LiZnInSe3 (Cm)

LiZnInSe3 was built from AgZnInSe3 (Cm; itself a constructed crystal) by replacing Ag by Li.

Method
VASP relaxed the cell in PBEsol, with PBE PAW potentials (Li_sv, Zn, Se, In_d), a 520 eV cutoff, Gaussian smearing of 0.02 eV. That geometry also served for the hybrid HSE06 (VASP) and the hybrid PBEsol0 (VASP). A copy was also relaxed with the machine-learned potential MACE-MPA-0+D3(BJ).

Computing times, on virtual CPUs of a shared AMD EPYC server
Method | k-points | One run
PBEsol (VASP) | 7×5×7 | 3.4 min on 1 CPU
PBEsol0 (VASP) | 4×3×4 | 4.2 min on 12 CPUs
HSE06 (VASP) | 4×3×4 | 3.9 min on 12 CPUs
MACE-MPA-0+D3(BJ) | n/a | under 1 s on 1 CPU
One run is the wall time to compute the 6-atom cell from scratch, at fixed geometry with those k-points, plus any analysis of its bands, orbitals and charges, which differs between methods.

PBEsol0 is a global hybrid on PBEsol.

Structure
Monoclinic, Cm (No. 8), with a = 13.652 Å, b = 4.096 Å, c = 5.838 Å, β = 115.3°
Zn 2a (0.3426, 0, 0.339)
Se 2a (0.1739, 0, 0.940), 2a (0.4971, 0, 0.242), 2a (0.8419, 0, 0.573)
Li 2a (0.0004, 0, 0.008)
In 2a (0.6695, 0, 0.654)

Li has 4 Se at 2.47 to 2.56 Å; Zn has 4 Se at 2.41 to 2.48 Å; In has 4 Se at 2.55 to 2.62 Å.

Properties
Band gap (eV): PBEsol gives 1.24, HSE06 gives 2.33, PBEsol0 gives 2.86
Formation energy (eV/atom): PBEsol gives −0.768, MACE-MPA-0+D3(BJ) gives −0.815
Volume per atom (Å³): PBEsol gives 24.60, MACE-MPA-0+D3(BJ) gives 24.55
Bulk modulus (GPa): PBEsol gives 41, MACE-MPA-0+D3(BJ) gives 45
Harmonic-mean electron mass (m_e): PBEsol gives 0.148
Shear modulus (GPa): PBEsol gives 17, MACE-MPA-0+D3(BJ) gives 18

In PBEsol the gap is direct; the valence edge is mainly Se p; the conduction edge is mainly Se s, Se p and In s.

Stability
At 0 K, PBEsol finds no imaginary vibration at the zone centre.